Relaxed structures: Al

The amount of Nb in Al was varied, by putting it in place of one Al atom in cells of 48, 32 and 18 atoms. In each cell the atoms and the lattice relaxed.

Nb substituting for Al in Al (P63/mmc), 2.08% Nb, relaxed in r2SCAN (VASP):
{"group": "P-62m", "cell": {"a": 9.757, "c": 9.275}, "sites": [["Al", "1b", 0, 0, 0.5], ["Al", "2c", "1/3", "2/3", 0], ["Al", "2d", "1/3", "2/3", 0.5], ["Al", "3f", 0, 0.5004, 0], ["Al", "3g", 0, 0.5018, 0.5], ["Al", "6i", 0, 0.3381, 0.2516], ["Al", "6i", 0, 0.8325, 0.25], ["Al", "6j", 0.1657, 0.334, 0], ["Al", "6k", 0.166, 0.333, 0.5], ["Al", "12l", 0.1671, 0.669, 0.2497], ["Nb", "1a", 0, 0, 0]]}

Nb substituting for Al in Al (P63/mmc), 2.08% Nb, relaxed in PBEsol (VASP):
{"group": "P-62m", "cell": {"a": 9.817, "c": 9.347}, "sites": [["Al", "1b", 0, 0, 0.5], ["Al", "2c", "1/3", "2/3", 0], ["Al", "2d", "1/3", "2/3", 0.5], ["Al", "3f", 0, 0.5007, 0], ["Al", "3g", 0, 0.5024, 0.5], ["Al", "6i", 0, 0.3392, 0.2517], ["Al", "6i", 0, 0.8335, 0.2491], ["Al", "6j", 0.1643, 0.3324, 0], ["Al", "6k", 0.1658, 0.3325, 0.5], ["Al", "12l", 0.1675, 0.6702, 0.2492], ["Nb", "1a", 0, 0, 0]]}

Nb substituting for Al in Al (P63/mmc), 2.08% Nb, relaxed in BEEF-vdW (VASP):
{"group": "P-62m", "cell": {"a": 9.838, "c": 9.371}, "sites": [["Al", "1b", 0, 0, 0.5], ["Al", "2c", "1/3", "2/3", 0], ["Al", "2d", "1/3", "2/3", 0.5], ["Al", "3f", 0, 0.5006, 0], ["Al", "3g", 0, 0.5025, 0.5], ["Al", "6i", 0, 0.339, 0.2519], ["Al", "6i", 0, 0.8329, 0.2499], ["Al", "6j", 0.165, 0.3336, 0], ["Al", "6k", 0.1658, 0.3327, 0.5], ["Al", "12l", 0.1675, 0.67, 0.2492], ["Nb", "1a", 0, 0, 0]]}

Nb substituting for Al in Al (P63/mmc), 3.12% Nb, relaxed in r2SCAN (VASP):
{"group": "Imm2", "cell": {"a": 9.285, "b": 11.277, "c": 9.756}, "sites": [["Al", "2a", 0, 0, 0.2083], ["Al", "2a", 0, 0, 0.7101], ["Al", "2b", 0, 0.5, 0.2097], ["Al", "4c", 0.2485, 0.5, 0.5393], ["Al", "4c", 0.2488, 0, 0.5454], ["Al", "4d", 0, 0.1252, 0.9588], ["Al", "4d", 0, 0.1256, 0.4588], ["Al", "4d", 0, 0.2488, 0.2094], ["Al", "4d", 0, 0.2503, 0.7066], ["Al", "4d", 0, 0.3739, 0.4586], ["Al", "4d", 0, 0.376, 0.9586], ["Al", "8e", 0.2481, 0.2533, 0.0395], ["Al", "8e", 0.2487, 0.3749, 0.7904], ["Al", "8e", 0.2499, 0.1263, 0.7933], ["Nb", "2b", 0, 0.5, 0.7083]]}

Nb substituting for Al in Al (P63/mmc), 3.12% Nb, relaxed in PBEsol (VASP):
{"group": "Imm2", "cell": {"a": 9.349, "b": 11.333, "c": 9.812}, "sites": [["Al", "2a", 0, 0, 0.2082], ["Al", "2a", 0, 0, 0.7108], ["Al", "2b", 0, 0.5, 0.2099], ["Al", "4c", 0.2478, 0.5, 0.5397], ["Al", "4c", 0.2485, 0, 0.5462], ["Al", "4d", 0, 0.1254, 0.959], ["Al", "4d", 0, 0.1256, 0.4585], ["Al", "4d", 0, 0.249, 0.2095], ["Al", "4d", 0, 0.251, 0.7061], ["Al", "4d", 0, 0.3737, 0.4597], ["Al", "4d", 0, 0.377, 0.9578], ["Al", "8e", 0.2475, 0.2543, 0.0389], ["Al", "8e", 0.2478, 0.3754, 0.7897], ["Al", "8e", 0.25, 0.3733, 0.294], ["Nb", "2b", 0, 0.5, 0.7078]]}

Nb substituting for Al in Al (P63/mmc), 3.12% Nb, relaxed in BEEF-vdW (VASP):
{"group": "Imm2", "cell": {"a": 9.379, "b": 11.364, "c": 9.826}, "sites": [["Al", "2a", 0, 0, 0.2084], ["Al", "2a", 0, 0, 0.7108], ["Al", "2b", 0, 0.5, 0.2098], ["Al", "4c", 0.2483, 0.5, 0.5391], ["Al", "4c", 0.2487, 0, 0.5459], ["Al", "4d", 0, 0.1253, 0.959], ["Al", "4d", 0, 0.1256, 0.4589], ["Al", "4d", 0, 0.2488, 0.2096], ["Al", "4d", 0, 0.2504, 0.7062], ["Al", "4d", 0, 0.3735, 0.4588], ["Al", "4d", 0, 0.3764, 0.9586], ["Al", "8e", 0.2477, 0.2539, 0.0391], ["Al", "8e", 0.2484, 0.3751, 0.7899], ["Al", "8e", 0.2498, 0.1267, 0.7937], ["Nb", "2b", 0, 0.5, 0.7079]]}

Nb substituting for Al in Al (P63/mmc), 5.56% Nb, relaxed in r2SCAN (VASP):
{"group": "R3m", "cell": {"a": 8.421, "c": 14.049}, "sites": [["Al", "3a", 0, 0, 0.027], ["Al", "3a", 0, 0, 0.3605], ["Al", "9b", 0.1095, 0.2191, 0.1926], ["Al", "9b", 0.1103, 0.2206, 0.8592], ["Al", "9b", 0.1108, 0.2216, 0.5313], ["Al", "18c", 0.0001, 0.3357, 0.0283], ["Nb", "3a", 0, 0, 0.6934]]}

Nb substituting for Al in Al (P63/mmc), 5.56% Nb, relaxed in PBEsol (VASP):
{"group": "R3m", "cell": {"a": 8.455, "c": 14.149}, "sites": [["Al", "3a", 0, 0, 0.3595], ["Al", "3a", 0, 0, 0.6942], ["Al", "9b", 0.1093, 0.2185, 0.5252], ["Al", "9b", 0.11, 0.2201, 0.192], ["Al", "9b", 0.1103, 0.2206, 0.8657], ["Al", "18c", 0.0032, 0.3334, 0.6951], ["Nb", "3a", 0, 0, 0.0271]]}

Nb substituting for Al in Al (P63/mmc), 5.56% Nb, relaxed in LDA (Quantum ESPRESSO):
{"group": "R3m", "cell": {"a": 8.384, "c": 14.056}, "sites": [["Al", "3a", 0, 0, 0.3592], ["Al", "3a", 0, 0, 0.6943], ["Al", "9b", 0.1092, 0.2183, 0.5249], ["Al", "9b", 0.1101, 0.2201, 0.1919], ["Al", "9b", 0.1103, 0.2206, 0.866], ["Al", "18c", 0.0002, 0.3368, 0.3618], ["Nb", "3a", 0, 0, 0.0272]]}

Nb substituting for Al in Al (P63/mmc), 5.56% Nb, relaxed in BEEF-vdW (VASP):
{"group": "R3m", "cell": {"a": 8.479, "c": 14.201}, "sites": [["Al", "3a", 0, 0, 0.3597], ["Al", "3a", 0, 0, 0.694], ["Al", "9b", 0.1093, 0.2186, 0.5256], ["Al", "9b", 0.1103, 0.2205, 0.1923], ["Al", "9b", 0.1107, 0.2213, 0.8651], ["Al", "18c", 0.0007, 0.3363, 0.3617], ["Nb", "3a", 0, 0, 0.0269]]}

Nb substituting for Al in Al (P63/mmc), 5.56% Nb, relaxed in LAK (VASP):
{"group": "R3m", "cell": {"a": 8.426, "c": 14.055}, "sites": [["Al", "3a", 0, 0, 0.3609], ["Al", "3a", 0, 0, 0.6936], ["Al", "9b", 0.1098, 0.2196, 0.5268], ["Al", "9b", 0.1108, 0.2215, 0.1928], ["Al", "9b", 0.1109, 0.5554, 0.5302], ["Al", "18c", 0.0006, 0.3349, 0.3616], ["Nb", "3a", 0, 0, 0.0265]]}
